Relaxed surfaces of La4Cu2O (I4/mmm)

Miller indices refer to the conventional cell with roughly a = 5.0 Å, c = 14.5 Å. A slab's termination, or an adsorbate's site, needn't be the most stable one. Unless it was free, the lattice is the bulk crystal's, which may come from another functional.

A (112) slab (12 Cu, 24 La and 6 O atoms), relaxed in r2SCAN with the first 16 atoms held:
42
Lattice="7.9965 0 0 0 14.1215 0 0 0 25.143" pbc="T T F"
O 6.438 3.53 10.988
O 6.438 10.591 10.988
Cu 7.964 0 11.739
Cu 7.964 7.061 11.739
La 0.889 3.53 12.192
La 0.889 10.591 12.192
La 5.659 1.765 12.572
La 5.659 5.296 12.572
La 5.659 8.826 12.572
La 5.659 12.356 12.572
La 2.431 0 12.951
La 2.431 7.061 12.951
Cu 3.353 3.53 13.404
Cu 3.353 10.591 13.404
O 4.879 0 14.155
O 4.879 7.061 14.155
O 0.289 0.03 8.375
La 2.354 0.322 9.166
La 7.031 1.786 9.227
Cu 1.417 3.571 9.165
Cu 1.404 10.052 9.208
La 7.131 5.241 9.297
La 2.346 7.072 9.303
La 6.962 8.846 9.275
La 7.283 12.3 9.256
La 3.941 10.675 10.047
La 3.973 3.68 10.07
Cu 4.88 7.008 10.292
Cu 4.934 14.026 10.36
Cu 6.383 10.686 14.783
Cu 6.437 3.583 14.851
La 7.344 6.912 15.073
La 7.376 14.038 15.096
La 0.974 3.519 15.841
La 4.187 5.35 15.846
Cu 1.917 0.539 15.935
La 4.355 1.745 15.868
La 4.287 8.805 15.916
La 4.034 12.413 15.887
Cu 1.903 7.02 15.978
La 0.967 10.269 15.977
O 3.031 10.561 16.768

A (112) slab (12 Cu, 24 La and 6 O atoms), relaxed in r2SCAN with the first 23 atoms held:
42
Lattice="7.9965 0 0 0 14.1215 0 0 0 25.143" pbc="T T F"
O 0.289 0.03 7.125
La 2.354 0.322 7.916
Cu 1.417 3.571 7.915
La 7.031 1.786 7.977
La 7.131 5.241 8.047
La 6.962 8.846 8.025
Cu 1.404 10.052 7.958
La 7.283 12.3 8.006
La 2.346 7.072 8.053
La 3.973 3.68 8.82
La 3.941 10.675 8.797
Cu 4.88 7.008 9.042
Cu 4.934 14.026 9.11
O 6.438 3.53 9.738
O 6.438 10.591 9.738
Cu 7.964 0 10.489
Cu 7.964 7.061 10.489
La 0.889 3.53 10.942
La 0.889 10.591 10.942
La 5.659 1.765 11.322
La 5.659 5.296 11.322
La 5.659 8.826 11.322
La 5.659 12.356 11.322
La 2.472 0.034 11.767
La 2.45 7.07 11.844
Cu 3.452 10.555 12.218
Cu 3.427 3.529 12.463
O 4.92 0.044 12.999
O 4.882 7.025 12.995
Cu 6.364 10.687 13.542
Cu 6.413 3.587 13.598
La 7.343 6.912 13.843
La 7.403 14.021 13.847
La 0.963 3.529 14.613
Cu 1.944 0.58 14.732
La 4.436 1.731 14.708
La 4.235 5.365 14.693
La 4.32 8.816 14.727
La 0.973 10.254 14.734
La 4.042 12.417 14.671
Cu 1.903 7.011 14.831
O 3.03 10.562 15.541

A (112) slab with H2O added as an adsorbate (12 Cu, 2 H, 24 La and 7 O atoms), relaxed in r2SCAN with the first 23 atoms held:
45
Lattice="7.9965 0 0 0 14.1215 0 0 0 25.143" pbc="T T F"
O 0.289 0.03 7.125
La 2.354 0.322 7.916
Cu 1.417 3.571 7.915
La 7.031 1.786 7.977
La 7.131 5.241 8.047
La 6.962 8.846 8.025
Cu 1.404 10.052 7.958
La 7.283 12.3 8.006
La 2.346 7.072 8.053
La 3.973 3.68 8.82
La 3.941 10.675 8.797
Cu 4.88 7.008 9.042
Cu 4.934 14.026 9.11
O 6.438 3.53 9.738
O 6.438 10.591 9.738
Cu 7.964 0 10.489
Cu 7.964 7.061 10.489
La 0.889 3.53 10.942
La 0.889 10.591 10.942
La 5.659 1.765 11.322
La 5.659 5.296 11.322
La 5.659 8.826 11.322
La 5.659 12.356 11.322
La 2.488 13.964 11.65
La 2.447 7.081 11.846
Cu 3.448 10.607 12.251
Cu 3.435 3.559 12.486
O 4.869 7.042 13.003
O 4.995 0.055 13.054
Cu 1.811 1.889 13.473
Cu 6.397 10.564 13.538
Cu 6.353 3.54 13.596
La 7.342 7.178 13.841
La 7.477 0.089 13.86
La 4.353 1.707 14.739
La 4.32 5.371 14.685
La 4.229 8.818 14.737
La 1.007 10.55 14.746
La 4.322 12.371 14.681
La 0.759 4.062 14.837
Cu 1.898 7.019 14.851
O 3.091 10.672 15.562
H 1.579 13.766 15.646
O 0.846 13.13 15.896
H 0.472 13.448 16.733

A (112) slab with H2O added as an adsorbate (12 Cu, 2 H, 24 La and 7 O atoms), relaxed in r2SCAN with the first 23 atoms held:
45
Lattice="7.9965 0 0 0 14.1215 0 0 0 25.143" pbc="T T F"
O 0.289 0.03 7.125
La 2.354 0.322 7.916
Cu 1.417 3.571 7.915
La 7.031 1.786 7.977
La 7.131 5.241 8.047
La 6.962 8.846 8.025
Cu 1.404 10.052 7.958
La 7.283 12.3 8.006
La 2.346 7.072 8.053
La 3.973 3.68 8.82
La 3.941 10.675 8.797
Cu 4.88 7.008 9.042
Cu 4.934 14.026 9.11
O 6.438 3.53 9.738
O 6.438 10.591 9.738
Cu 7.964 0 10.489
Cu 7.964 7.061 10.489
La 0.889 3.53 10.942
La 0.889 10.591 10.942
La 5.659 1.765 11.322
La 5.659 5.296 11.322
La 5.659 8.826 11.322
La 5.659 12.356 11.322
La 2.49 13.962 11.618
La 2.457 7.055 11.826
Cu 3.466 10.606 12.192
Cu 3.446 3.579 12.489
O 4.957 0.06 13.045
O 4.882 7.034 12.997
Cu 1.809 1.901 13.405
Cu 6.356 10.62 13.536
Cu 6.35 3.539 13.589
La 7.353 7.152 13.835
La 7.496 0.065 13.853
La 4.331 1.712 14.708
La 4.365 5.393 14.736
La 4.161 8.831 14.673
La 4.163 12.402 14.654
La 0.764 4.041 14.841
Cu 1.912 6.894 14.832
La 0.882 10.394 14.896
O 3.004 10.671 15.552
H 0.689 8.026 16.651
O 0.148 8.834 16.854
H 7.24 8.492 16.955

A (112) slab with H2O added as an adsorbate (12 Cu, 2 H, 24 La and 7 O atoms), relaxed in r2SCAN with the first 23 atoms held:
45
Lattice="7.9965 0 0 0 14.1215 0 0 0 25.143" pbc="T T F"
O 0.289 0.03 7.125
La 2.354 0.322 7.916
Cu 1.417 3.571 7.915
La 7.031 1.786 7.977
La 7.131 5.241 8.047
La 6.962 8.846 8.025
Cu 1.404 10.052 7.958
La 7.283 12.3 8.006
La 2.346 7.072 8.053
La 3.973 3.68 8.82
La 3.941 10.675 8.797
Cu 4.88 7.008 9.042
Cu 4.934 14.026 9.11
O 6.438 3.53 9.738
O 6.438 10.591 9.738
Cu 7.964 0 10.489
Cu 7.964 7.061 10.489
La 0.889 3.53 10.942
La 0.889 10.591 10.942
La 5.659 1.765 11.322
La 5.659 5.296 11.322
La 5.659 8.826 11.322
La 5.659 12.356 11.322
La 2.49 13.96 11.607
La 2.447 7.092 11.831
Cu 3.459 10.58 12.223
Cu 3.44 3.558 12.483
O 4.98 0.053 13.048
O 4.87 7.046 12.994
Cu 1.837 1.858 13.43
Cu 6.349 10.639 13.548
Cu 6.332 3.566 13.593
La 7.342 7.108 13.836
La 7.522 14.101 13.839
La 4.123 12.401 14.646
La 4.381 1.702 14.71
La 4.268 5.388 14.664
La 4.255 8.827 14.732
La 0.961 10.309 14.749
La 0.748 3.988 14.897
Cu 1.879 7.079 14.859
O 3.022 10.637 15.558
H 0.996 5.787 17.036
O 0.739 4.888 17.362
H 1.357 4.686 18.074

A (112) slab with H2O added as an adsorbate (12 Cu, 2 H, 24 La and 7 O atoms), relaxed in r2SCAN with the first 23 atoms held:
45
Lattice="7.9965 0 0 0 14.1215 0 0 0 25.143" pbc="T T F"
O 0.289 0.03 7.125
La 2.354 0.322 7.916
Cu 1.417 3.571 7.915
La 7.031 1.786 7.977
La 7.131 5.241 8.047
La 6.962 8.846 8.025
Cu 1.404 10.052 7.958
La 7.283 12.3 8.006
La 2.346 7.072 8.053
La 3.973 3.68 8.82
La 3.941 10.675 8.797
Cu 4.88 7.008 9.042
Cu 4.934 14.026 9.11
O 6.438 3.53 9.738
O 6.438 10.591 9.738
Cu 7.964 0 10.489
Cu 7.964 7.061 10.489
La 0.889 3.53 10.942
La 0.889 10.591 10.942
La 5.659 1.765 11.322
La 5.659 5.296 11.322
La 5.659 8.826 11.322
La 5.659 12.356 11.322
La 2.489 13.954 11.599
La 2.439 7.094 11.829
Cu 3.461 10.593 12.214
Cu 3.44 3.555 12.53
O 4.877 7.042 13.002
O 4.995 0.054 13.051
Cu 1.839 1.833 13.441
Cu 6.357 10.646 13.549
Cu 6.274 3.572 13.599
La 7.525 14.103 13.845
La 7.323 7.093 13.879
La 4.126 12.411 14.649
La 4.391 1.688 14.702
La 4.244 5.402 14.684
La 4.256 8.845 14.731
La 0.758 3.998 14.774
Cu 1.867 7.246 14.821
La 0.958 10.332 14.766
O 3.023 10.657 15.565
H 2.121 5.778 16.545
O 2.458 4.839 16.784
H 2.516 4.798 17.748

A (112) slab with NH3 added as an adsorbate (12 Cu, 3 H, 24 La, 1 N and 6 O atoms), relaxed in r2SCAN with the first 23 atoms held:
46
Lattice="7.9965 0 0 0 14.1215 0 0 0 25.143" pbc="T T F"
O 0.289 0.03 7.125
La 2.354 0.322 7.916
Cu 1.417 3.571 7.915
La 7.031 1.786 7.977
La 7.131 5.241 8.047
La 6.962 8.846 8.025
Cu 1.404 10.052 7.958
La 7.283 12.3 8.006
La 2.346 7.072 8.053
La 3.973 3.68 8.82
La 3.941 10.675 8.797
Cu 4.88 7.008 9.042
Cu 4.934 14.026 9.11
O 6.438 3.53 9.738
O 6.438 10.591 9.738
Cu 7.964 0 10.489
Cu 7.964 7.061 10.489
La 0.889 3.53 10.942
La 0.889 10.591 10.942
La 5.659 1.765 11.322
La 5.659 5.296 11.322
La 5.659 8.826 11.322
La 5.659 12.356 11.322
La 2.49 13.954 11.614
La 2.449 7.096 11.834
Cu 3.459 10.577 12.232
Cu 3.443 3.553 12.46
O 4.977 0.047 13.049
O 4.867 7.047 13.001
Cu 1.823 1.876 13.414
Cu 6.345 10.63 13.55
Cu 6.339 3.551 13.595
La 7.339 7.115 13.828
La 7.518 14.117 13.847
La 4.361 1.698 14.704
La 4.27 5.366 14.653
La 4.26 8.82 14.745
La 0.967 10.325 14.734
La 4.143 12.393 14.655
La 0.739 3.996 14.911
Cu 1.884 7.052 14.85
O 3.028 10.631 15.561
N 0.346 4.356 17.549
H 7.347 4.399 17.748
H 0.717 5.295 17.682
H 0.775 3.749 18.239
